Relaxed structures from a DFT study of Mo on Si's site in SiC (F-43m)

They can include metastable forms and reference structures, such as a clean host or a free molecule. Learned potentials proposed many of the starting structures, and made any amorphous part.

A periodic cell (C128MoSi127, charge +2), relaxed in DD-r2SCAN (15.3% exact exchange):
256
Lattice="-8.6887 8.6887 8.6887 8.6887 -8.6887 8.6887 8.6887 8.6887 -8.6887" pbc="T T T"
C 7.6 7.605 -7.6
Si 8.678 6.527 -6.501
Si 6.512 8.692 -6.513
C 7.6 5.431 -5.428
C 5.429 7.603 -5.429
Si 4.342 4.345 -4.343
Si 8.687 4.345 -4.34
Si 6.514 6.517 -4.34
Si 4.344 8.68 -4.344
C 3.258 3.258 -3.258
C 7.603 3.259 -3.258
C 11.946 3.258 -3.258
C 5.429 5.43 -3.257
C 9.775 5.43 -3.258
C 3.258 7.602 -3.258
C 7.603 7.601 -3.258
C 5.435 9.769 -3.261
C 3.293 11.912 -3.293
Si 4.345 2.177 -2.173
Si 8.69 2.174 -2.173
Si 13.031 2.174 -2.171
Si 2.172 4.344 -2.172
Si 6.516 4.344 -2.172
Si 10.86 4.344 -2.172
Si 4.345 6.512 -2.171
Si 8.69 6.515 -2.171
Si 2.172 8.674 -2.172
Si 6.525 8.679 -2.167
Mo 2.172 13.033 -2.172
Si 4.385 10.82 -2.142
C 3.258 1.087 -1.086
C 7.603 1.087 -1.086
C 11.946 1.087 -1.086
C 1.086 3.258 -1.086
C 5.429 3.258 -1.086
C 9.774 3.259 -1.086
C 3.258 5.43 -1.086
C 7.603 5.43 -1.086
C 1.086 7.602 -1.086
C 5.432 7.6 -1.086
C 3.26 9.768 -1.083
C 1.05 11.912 -1.051
Si -0.011 0.015 0.01
Si 4.344 0.009 0.001
Si 13.029 0.002 0
Si 2.171 2.177 0.001
Si 6.514 2.172 -0.004
Si 10.859 2.171 -0.004
Si 0.001 4.345 -0.001
Si 4.342 4.343 -0.001
Si 8.687 4.343 -0.004
Si 2.173 6.512 0.001
Si 6.518 6.513 0
Si -0.001 8.68 0.001
Si 4.354 8.674 0.01
Si 2.202 10.82 0.041
Si -0.041 13.063 0.041
C 3.26 -1.081 1.092
C 7.602 -1.087 1.086
C 1.085 1.089 1.088
C 5.429 1.086 1.086
C 9.774 1.084 1.084
C 14.118 1.087 1.087
C -1.085 3.258 1.085
C 3.257 3.258 1.086
C 7.6 3.258 1.084
C 11.946 3.258 1.086
C 1.086 5.43 1.086
C 5.429 5.431 1.085
C 9.774 5.43 1.086
C -1.086 7.603 1.086
C 3.258 7.6 1.088
C 7.603 7.602 1.087
C 1.083 9.769 1.092
C 5.432 9.772 1.089
C -1.092 11.944 1.092
C 3.261 11.944 1.093
C 1.083 14.122 1.093
Si 4.344 -2.172 2.181
Si 13.029 -2.172 2.175
Si 2.167 0.009 2.182
Si 6.512 -0.004 2.169
Si 10.855 -0.009 2.163
Si -0.001 2.176 2.175
Si 4.34 2.172 2.17
Si 8.678 2.162 2.157
Si 13.033 2.172 2.163
Si -2.163 4.349 2.163
Si 2.172 4.344 2.172
Si 6.507 4.339 2.163
Si 10.86 4.344 2.158
Si 0.003 6.517 2.17
Si 4.344 6.513 2.175
Si 8.688 6.517 2.163
Si -2.169 8.692 2.169
Si 2.177 8.679 2.182
Si 6.52 8.685 2.176
Si -0.001 10.861 2.181
Si 4.354 10.851 2.188
Si -2.182 13.038 2.182
Si 2.172 13.033 2.187
C 3.258 -3.258 3.259
C 7.603 -3.258 3.26
C 11.946 -3.258 3.259
C 1.085 -1.084 3.261
C 5.429 -1.087 3.258
C 9.774 -1.089 3.257
C -1.087 1.087 3.259
C 3.258 1.087 3.26
C 7.6 1.084 3.256
C 11.949 1.081 3.253
C -3.253 3.256 3.253
C 1.086 3.259 3.259
C 5.427 3.258 3.257
C 9.772 3.256 3.252
C -1.084 5.431 3.257
C 3.258 5.43 3.259
C 7.597 5.433 3.253
C -3.256 7.605 3.256
C 1.086 7.601 3.26
C 5.43 7.602 3.259
C -1.086 9.776 3.258
C 3.258 9.773 3.261
C -3.26 11.947 3.26
C 1.086 11.947 3.259
Si 4.345 -4.345 4.349
Si 8.69 -4.345 4.346
Si 2.171 -2.171 4.349
Si 6.514 -2.176 4.344
Si 10.859 -2.176 4.344
Si -0.001 0.002 4.348
Si 4.34 -0.002 4.344
Si 8.678 -0.015 4.334
Si 10.83 2.132 4.304
Si -2.164 2.172 4.344
Si 2.171 2.174 4.346
Si 6.501 2.162 4.334
Si 0.004 4.345 4.344
Si 4.34 4.343 4.344
Si 8.648 4.314 4.304
Si -4.304 4.375 4.304
Si -2.157 6.527 4.334
Si 2.173 6.515 4.346
Si 6.507 6.517 4.344
Si -4.335 8.704 4.334
Si 0.003 8.691 4.344
Si 4.344 8.686 4.348
Si -2.17 10.865 4.344
Si 2.173 10.86 4.349
C 7.603 -5.43 5.431
C 5.429 -3.259 5.431
C 9.774 -3.258 5.431
C 3.257 -1.087 5.431
C 7.6 -1.088 5.43
C 1.086 1.087 5.431
C 5.427 1.084 5.43
C 9.772 1.079 5.428
C -1.086 3.258 5.431
C 3.258 3.258 5.431
C 7.595 3.256 5.428
C -3.252 5.433 5.428
C 1.086 5.43 5.431
C 5.429 5.43 5.431
C 9.739 5.466 5.395
C -5.428 7.61 5.428
C -1.084 7.605 5.43
C 3.258 7.602 5.431
C 7.597 7.608 5.428
C -3.257 9.777 5.43
C 1.086 9.775 5.431
C 5.429 9.776 5.431
Si 8.687 -6.512 6.518
Si 6.516 -4.344 6.517
Si 4.342 -2.174 6.516
Si 8.687 -2.176 6.516
Si 2.172 0 6.517
Si 6.507 -0.009 6.512
Si 8.648 2.132 6.486
Si 0.004 2.171 6.518
Si 4.34 2.171 6.516
Si -2.158 4.344 6.517
Si 2.172 4.344 6.517
Si 6.502 4.344 6.517
Si 0.004 6.517 6.516
Si 4.34 6.517 6.518
Si -4.304 6.557 6.486
Si 8.648 6.557 6.547
Si -6.517 8.703 6.517
Si -2.163 8.698 6.512
Si 2.172 8.689 6.517
Si 6.507 8.698 6.522
C 7.6 -7.6 7.603
C 5.429 -5.43 7.603
C 3.258 -3.258 7.603
C 7.603 -3.258 7.602
C 1.086 -1.087 7.603
C 5.429 -1.087 7.603
C -1.084 1.084 7.603
C 3.258 1.087 7.602
C 7.597 1.081 7.605
C -3.252 3.256 7.606
C 1.086 3.258 7.603
C 5.429 3.258 7.603
C -1.086 5.43 7.603
C 3.258 5.43 7.603
C 7.595 5.433 7.605
C -5.396 5.466 7.638
C -7.606 7.61 7.606
C -3.253 7.608 7.605
C 1.086 7.602 7.602
C 5.428 7.605 7.603
Si 6.514 -6.513 8.689
Si 4.345 -4.343 8.685
Si 2.173 -2.171 8.685
Si 6.518 -2.172 8.685
Si 0.003 -0.002 8.689
Si 4.344 0.002 8.685
Si -2.157 2.162 8.699
Si 2.173 2.174 8.687
Si 6.507 2.172 8.689
Si -4.304 4.314 8.73
Si 0.004 4.343 8.69
Si 4.34 4.345 8.69
Si -2.164 6.517 8.689
Si 2.171 6.515 8.687
Si 6.501 6.527 8.699
Si -6.547 6.557 8.73
Si -0.001 8.686 8.685
C 5.432 -3.258 9.773
C 3.258 -1.084 9.773
C 1.086 1.087 9.774
C 5.43 1.087 9.774
C -1.084 3.258 9.777
C 3.258 3.259 9.774
C -3.253 5.433 9.78
C 1.086 5.43 9.774
C 5.428 5.431 9.777
C 3.258 7.601 9.774
Si 4.354 -2.162 10.846
Si 2.177 0.009 10.852
Si 0.003 2.172 10.863
Si 4.344 2.176 10.859
Si -2.163 4.339 10.87
Si 2.172 4.344 10.861
Si -0.001 6.513 10.859
C 3.261 -3.256 11.94
C 1.083 -1.081 11.942
C -1.086 1.086 11.948
C 3.258 1.089 11.945
C -3.257 3.258 11.95
C 1.086 3.258 11.948
Si 2.202 -2.132 12.993
Si -0.001 0.009 13.033
Si -2.17 2.172 13.037
Si 2.173 2.177 13.032
C 1.086 1.087 14.119

A periodic cell (C128MoSi127, charge +1, net moment 1 μB), relaxed in DD-r2SCAN (15.3% exact exchange):
256
Lattice="-8.6887 8.6887 8.6887 8.6887 -8.6887 8.6887 8.6887 8.6887 -8.6887" pbc="T T T"
Si 8.699 6.493 -6.493
C 7.596 5.426 -5.425
C 5.428 11.948 -5.429
Si 4.344 4.346 -4.345
Si 8.689 4.34 -4.339
Si 13.033 4.343 -4.342
Si 6.511 6.517 -4.338
C 3.259 3.259 -3.259
C 7.602 3.258 -3.258
C 11.942 3.26 -3.259
C 5.428 5.43 -3.257
C 9.773 5.431 -3.258
C 3.252 7.602 -3.253
C 7.601 7.603 -3.259
C 5.428 9.775 -3.257
C 3.258 11.946 -3.258
Si 4.356 2.179 -2.179
Si 8.688 2.172 -2.171
Si 13.021 2.174 -2.174
Si 6.519 4.347 -2.172
Si 10.858 4.345 -2.17
Si 2.176 4.352 -2.177
Si 4.343 6.519 -2.171
Si 8.688 6.518 -2.171
Si 2.168 8.689 -2.168
Si 6.515 8.689 -2.17
Si 4.343 10.86 -2.17
Si 2.176 13.027 -2.171
C 3.268 1.091 -1.09
C 7.602 1.086 -1.086
C 11.943 1.086 -1.086
C 16.21 1.134 -1.134
C 1.086 3.26 -1.087
C 5.434 3.261 -1.087
C 9.773 3.259 -1.086
C 14.1 3.272 -1.088
C 3.259 5.431 -1.085
C 7.603 5.432 -1.086
C 11.94 5.435 -1.086
C 1.084 7.602 -1.084
C 5.43 7.603 -1.086
C 3.257 9.775 -1.085
C 1.086 11.948 -1.085
Mo -0.001 0 0
Si 4.354 0 0
Si 8.687 0 0
Si 13.021 0 0
Si 2.21 2.207 -0.015
Si 6.519 2.173 0
Si 10.856 2.173 0.001
Si 15.165 2.207 0.016
Si 8.688 4.346 0
Si -0.001 4.35 0
Si 4.356 4.354 -0.002
Si 13.019 4.354 0.003
Si 2.172 6.518 0
Si 6.518 6.52 0
Si -0.001 8.689 0
Si 4.343 8.689 0
Si 2.172 10.859 0.001
Si -0.001 13.027 0
C 3.268 -1.091 1.091
C 7.602 -1.086 1.087
C 11.943 -1.086 1.087
C 16.21 -1.134 1.135
C 1.166 1.134 1.135
C 5.432 1.086 1.087
C 9.773 1.086 1.087
C 14.107 1.091 1.091
C -1.088 3.26 1.088
C 3.275 3.272 1.088
C 7.602 3.259 1.087
C 11.941 3.261 1.087
C 1.086 5.429 1.086
C 5.435 5.435 1.087
C 9.772 5.432 1.087
C -1.086 7.602 1.085
C 3.257 7.602 1.086
C 7.602 7.604 1.087
C 1.084 9.775 1.085
C 5.43 9.774 1.087
C 3.259 11.946 1.086
C 1.086 14.117 1.088
Si 4.356 -2.179 2.179
Si 8.688 -2.172 2.172
Si 13.021 -2.174 2.175
Si 2.21 -0.016 2.208
Si 6.519 -0.001 2.174
Si 10.856 0.001 2.174
Si 15.165 0.016 2.208
Si -0.012 2.196 2.196
Si 4.354 2.174 2.175
Si 8.687 2.172 2.172
Si 13.019 2.179 2.179
Si 6.517 4.345 2.171
Si 10.856 4.347 2.173
Si -2.178 4.352 2.178
Si 2.176 4.35 2.172
Si -0.001 6.518 2.172
Si 4.343 6.517 2.17
Si 8.687 6.517 2.171
Si -2.17 8.689 2.169
Si 2.168 8.688 2.169
Si 6.515 8.688 2.171
Si -0.001 10.86 2.172
Si 4.343 10.859 2.172
Si 2.176 13.026 2.178
C 3.259 -3.259 3.26
C 7.602 -3.258 3.259
C 11.942 -3.26 3.26
C 1.086 -1.088 3.261
C 5.434 -1.087 3.262
C 9.773 -1.086 3.259
C 14.1 -1.088 3.272
C -1.088 1.088 3.261
C 3.275 1.088 3.272
C 7.602 1.086 3.259
C 11.941 1.087 3.262
C 1.09 3.263 3.263
C 5.433 3.26 3.26
C 9.773 3.258 3.258
C -1.086 5.431 3.259
C 3.258 5.431 3.259
C 7.602 5.431 3.258
C -3.254 7.602 3.254
C 1.084 7.602 3.257
C 5.428 7.603 3.258
C -1.086 9.775 3.257
C 3.252 9.775 3.254
C 7.601 9.774 3.26
C -3.26 11.946 3.259
C 1.084 11.947 3.259
C 5.428 11.947 3.258
Si 8.689 -4.34 4.34
Si 6.519 -2.173 4.347
Si 10.858 -2.171 4.345
Si 8.688 0 4.346
Si 6.517 2.171 4.345
Si 10.856 2.173 4.347
Si -4.346 4.346 4.346
Si -0.003 4.349 4.35
Si 4.342 4.343 4.343
Si 8.686 4.34 4.34
Si -2.171 6.518 4.344
Si 2.168 6.516 4.342
Si 6.51 6.511 4.337
Si -4.333 8.691 4.335
Si -0.001 8.689 4.343
Si 4.331 8.686 4.335
Si -2.17 10.861 4.342
Si 2.169 10.859 4.344
Si 6.511 10.86 4.339
Si 2.176 -2.178 4.352
Si -0.001 0 4.351
Si 4.356 -0.003 4.355
Si 13.019 0.003 4.355
Si -2.178 2.178 4.352
Si 2.176 2.171 4.351
C 7.596 -5.426 5.426
C 5.428 -3.258 5.431
C 9.773 -3.258 5.431
C 3.259 -1.086 5.432
C 7.603 -1.087 5.433
C 1.086 1.086 5.43
C 5.435 1.086 5.436
C 9.772 1.087 5.433
C -1.086 3.258 5.431
C 3.258 3.258 5.432
C 7.602 3.258 5.431
C -3.256 5.429 5.429
C 1.084 5.431 5.431
C 5.428 5.43 5.43
C 9.779 5.426 5.426
C -5.414 7.601 5.417
C -1.086 7.603 5.43
C 3.252 7.602 5.428
C 7.601 7.601 5.429
C -3.254 9.776 5.428
C 1.084 9.775 5.43
C 5.411 9.777 5.417
Si 8.699 -6.493 6.493
Si 6.511 -4.339 6.518
Si 4.343 -2.172 6.519
Si 8.688 -2.171 6.518
Si 2.172 -0.001 6.518
Si 6.518 -0.001 6.52
Si -0.001 2.171 6.518
Si 4.343 2.17 6.518
Si 8.687 2.171 6.518
Si -2.171 4.344 6.518
Si 2.168 4.342 6.516
Si 6.51 4.337 6.512
Si -4.335 6.514 6.515
Si -0.002 6.517 6.517
Si 4.33 6.51 6.51
Si 8.676 6.493 6.493
Si -6.479 8.704 6.482
Si -2.169 8.689 6.516
Si 2.167 8.688 6.516
Si 6.477 8.673 6.482
C 7.601 -3.26 7.604
C 1.084 -1.084 7.602
C 5.43 -1.086 7.604
C -1.086 1.085 7.602
C 3.257 1.085 7.603
C 7.602 1.087 7.605
C -3.254 3.253 7.603
C 1.084 3.256 7.603
C 5.428 3.258 7.603
C -5.414 5.417 7.601
C -1.086 5.43 7.603
C 3.252 5.427 7.602
C 7.601 5.429 7.602
C -7.523 7.554 7.555
C -3.256 7.602 7.603
C 1.084 7.602 7.603
C 5.418 7.598 7.598
Si 2.168 -2.169 8.69
Si 6.515 -2.171 8.69
Si -0.001 0 8.689
Si 4.343 0 8.689
Si -2.17 2.169 8.69
Si 2.168 2.169 8.689
Si 6.515 2.171 8.689
Si -4.333 4.334 8.692
Si -0.001 4.343 8.689
Si 4.331 4.334 8.686
Si -6.479 6.482 8.705
Si -2.169 6.515 8.69
Si 2.167 6.515 8.688
Si 6.477 6.482 8.674
C 5.428 -3.258 9.775
C 3.257 -1.085 9.775
C 1.084 1.084 9.776
C 5.43 1.086 9.774
C -1.086 3.256 9.776
C 3.252 3.253 9.775
C 7.601 3.26 9.775
C -3.254 5.427 9.776
C 1.084 5.43 9.775
C 5.412 5.417 9.777
Si 4.343 -2.17 10.861
Si 2.172 0.001 10.86
Si -0.001 2.171 10.86
Si 4.343 2.172 10.859
Si -2.17 4.342 10.862
Si 2.169 4.344 10.86
Si 6.511 4.339 10.861
C 3.258 -3.258 11.947
C 1.086 -1.086 11.949
C 3.259 1.086 11.947
C 1.084 3.258 11.947
Si 2.176 -2.172 13.028
Si -0.001 0 13.028
Si 2.176 2.178 13.026
C 1.086 1.088 14.118

A periodic cell (C128MoSi127, net moment 2 μB), relaxed in DD-r2SCAN (15.3% exact exchange):
256
Lattice="-8.6887 8.6887 8.6887 8.6887 -8.6887 8.6887 8.6887 8.6887 -8.6887" pbc="T T T"
C 7.517 7.518 -7.517
Si 8.685 6.491 -6.49
Si 6.489 8.686 -6.49
C 7.597 5.41 -5.41
C 5.409 7.599 -5.41
Si 4.342 4.343 -4.343
Si 8.687 4.334 -4.334
Si 6.511 6.513 -4.338
Si 4.333 8.688 -4.334
C 3.257 3.258 -3.258
C 7.602 3.252 -3.251
C 11.942 3.261 -3.26
C 5.427 5.428 -3.254
C 9.773 5.429 -3.256
C 3.251 7.603 -3.252
C 7.601 7.602 -3.258
C 5.428 9.774 -3.256
C 3.26 11.943 -3.26
Si 4.346 2.174 -2.173
Si 8.688 2.169 -2.168
Si 13.026 2.176 -2.176
Si 2.173 4.348 -2.173
Si 6.516 4.343 -2.17
Si 10.858 4.346 -2.171
Si 4.342 6.517 -2.17
Si 8.687 6.517 -2.172
Si 2.168 8.689 -2.168
Si 6.516 8.689 -2.172
Si 4.344 10.859 -2.171
Si 2.175 13.027 -2.176
C 3.26 1.088 -1.087
C 7.601 1.084 -1.084
C 11.946 1.087 -1.086
C 1.087 3.261 -1.087
C 5.431 3.259 -1.085
C 9.774 3.258 -1.085
C 3.258 5.432 -1.085
C 7.602 5.431 -1.086
C 1.083 7.602 -1.084
C 5.43 7.603 -1.086
C 3.256 9.775 -1.085
C 1.085 11.947 -1.086
Mo -0.001 0 0.001
Si 4.343 0 0
Si 8.687 0 0
Si 13.032 0 0
Si 2.197 2.198 0.003
Si 6.515 2.172 0.001
Si 10.86 2.172 0
Si -0.001 4.344 0
Si 8.687 4.344 0.001
Si 4.353 4.354 0.001
Si 2.171 6.516 0.001
Si 6.519 6.52 0
Si -0.001 8.689 0
Si 4.343 8.689 0
Si 2.171 10.861 0
Si -0.001 13.033 0
C 3.26 -1.088 1.088
C 7.601 -1.085 1.085
C 11.946 -1.087 1.087
C 5.429 1.087 1.087
C 9.774 1.084 1.085
C 14.115 1.088 1.088
C -1.089 3.261 1.088
C 3.277 3.278 1.091
C 7.601 3.258 1.086
C 11.944 3.259 1.086
C 1.085 5.43 1.087
C 5.435 5.437 1.086
C 9.773 5.431 1.087
C -1.086 7.602 1.085
C 3.256 7.602 1.086
C 7.603 7.604 1.087
C 1.083 9.775 1.085
C 5.43 9.774 1.087
C -1.088 11.947 1.087
C 3.258 11.945 1.086
C 1.087 14.116 1.088
C 1.17 1.171 1.171
Si 4.347 -2.174 2.174
Si 8.688 -2.169 2.169
Si 13.026 -2.176 2.177
Si 2.197 0.003 2.199
Si 6.515 0 2.172
Si 10.86 0 2.172
Si 0.001 2.198 2.199
Si 4.349 2.176 2.177
Si 8.687 2.169 2.169
Si 13.028 2.174 2.174
Si -2.175 4.348 2.174
Si 6.517 4.346 2.172
Si 10.859 4.343 2.171
Si 2.175 4.351 2.177
Si -0.001 6.516 2.172
Si 4.344 6.518 2.172
Si 8.688 6.517 2.173
Si -2.17 8.689 2.169
Si 2.168 8.689 2.169
Si 6.516 8.689 2.173
Si -0.001 10.861 2.172
Si 4.342 10.86 2.171
Si -2.177 13.027 2.177
Si 2.173 13.03 2.174
C 3.257 -3.258 3.259
C 7.602 -3.252 3.252
C 11.942 -3.261 3.261
C 1.087 -1.088 3.262
C 5.431 -1.086 3.26
C 9.774 -1.085 3.258
C -1.089 1.088 3.262
C 3.277 1.09 3.279
C 7.601 1.085 3.258
C 11.944 1.086 3.26
C -3.259 3.258 3.259
C 1.089 3.278 3.279
C 5.433 3.261 3.261
C 9.773 3.252 3.252
C -1.087 5.432 3.26
C 3.26 5.434 3.261
C 7.602 5.429 3.257
C -3.253 7.603 3.252
C 1.084 7.602 3.258
C 5.428 7.603 3.257
C -1.087 9.775 3.258
C 3.251 9.775 3.252
C -3.262 11.943 3.261
C 1.084 11.945 3.26
Si 4.342 -4.343 4.344
Si 8.687 -4.334 4.335
Si 2.173 -2.174 4.348
Si 6.516 -2.171 4.344
Si 10.858 -2.171 4.346
Si -0.001 0 4.345
Si 8.688 0 4.345
Si -2.175 2.174 4.348
Si 6.517 2.171 4.346
Si 10.859 2.171 4.344
Si -4.344 4.343 4.344
Si 4.344 4.345 4.346
Si 8.688 4.334 4.335
Si -2.172 6.517 4.344
Si 2.17 6.518 4.346
Si 6.514 6.515 4.341
Si -4.336 8.688 4.335
Si -0.001 8.689 4.345
Si 4.333 8.689 4.335
Si -2.172 10.859 4.346
Si 2.169 10.86 4.344
Si 4.353 0 4.355
Si 2.175 2.176 4.351
Si -0.001 4.354 4.355
C 7.597 -5.41 5.411
C 5.427 -3.254 5.428
C 9.773 -3.257 5.43
C 3.258 -1.086 5.432
C 7.602 -1.086 5.431
C 1.085 1.087 5.43
C 5.435 1.086 5.437
C 9.773 1.086 5.432
C -1.087 3.259 5.432
C 3.26 3.261 5.435
C 7.602 3.257 5.43
C -3.255 5.428 5.428
C 1.085 5.437 5.437
C 5.429 5.431 5.431
C 9.778 5.41 5.411
C -5.412 7.599 5.411
C -1.087 7.603 5.431
C 3.255 7.603 5.43
C 7.6 7.601 5.428
C -3.258 9.774 5.43
C 1.085 9.774 5.432
C 5.409 9.779 5.411
Si 8.685 -6.491 6.491
Si 6.511 -4.338 6.513
Si 4.342 -2.171 6.518
Si 8.687 -2.172 6.517
Si 2.171 0 6.517
Si 6.519 0 6.52
Si -0.001 2.172 6.517
Si 4.344 2.171 6.519
Si 8.688 2.172 6.517
Si -2.172 4.343 6.518
Si 2.17 4.346 6.519
Si 6.514 4.341 6.515
Si -4.339 6.513 6.513
Si -0.001 6.52 6.52
Si 4.34 6.515 6.515
Si 8.69 6.491 6.491
Si -6.492 8.686 6.491
Si -2.173 8.689 6.517
Si 2.171 8.689 6.517
Si 6.489 8.691 6.491
C 7.517 -7.518 7.518
C -7.519 7.518 7.518
C 5.409 -5.41 7.599
C 3.251 -3.252 7.603
C 7.601 -3.259 7.603
C 1.083 -1.085 7.603
C 5.43 -1.086 7.604
C -1.086 1.084 7.603
C 3.256 1.085 7.603
C 7.603 1.087 7.605
C -3.253 3.252 7.603
C 1.084 3.258 7.603
C 5.428 3.257 7.604
C -5.412 5.41 7.599
C -1.087 5.431 7.604
C 3.255 5.429 7.604
C 7.6 5.428 7.601
C -3.26 7.602 7.603
C 1.085 7.604 7.605
C 5.426 7.601 7.601
Si 6.489 -6.491 8.686
Si 4.333 -4.334 8.689
Si 2.168 -2.169 8.689
Si 6.516 -2.172 8.689
Si -0.001 0 8.689
Si 4.343 0 8.689
Si -2.17 2.169 8.689
Si 2.168 2.169 8.689
Si 6.516 2.172 8.689
Si -4.336 4.334 8.689
Si -0.001 4.344 8.689
Si 4.333 4.334 8.689
Si -6.492 6.491 8.687
Si -2.173 6.517 8.689
Si 2.171 6.517 8.689
Si 6.489 6.491 8.692
C 5.428 -3.257 9.775
C 3.256 -1.085 9.775
C 1.083 1.084 9.776
C 5.43 1.086 9.774
C -1.087 3.258 9.775
C 3.251 3.252 9.775
C -3.258 5.429 9.775
C 1.085 5.431 9.774
C 5.409 5.41 9.779
Si 4.344 -2.171 10.86
Si 2.171 0 10.861
Si -0.001 2.172 10.861
Si 4.342 2.171 10.86
Si -2.172 4.346 10.86
Si 2.169 4.343 10.86
C 3.26 -3.261 11.943
C 1.085 -1.087 11.948
C -1.088 1.087 11.948
C 3.258 1.086 11.946
C -3.262 3.261 11.943
C 1.084 3.259 11.946
Si 2.175 -2.176 13.027
Si -0.001 0 13.033
Si -2.177 2.176 13.027
Si 2.173 2.174 13.03
C 1.087 1.088 14.117
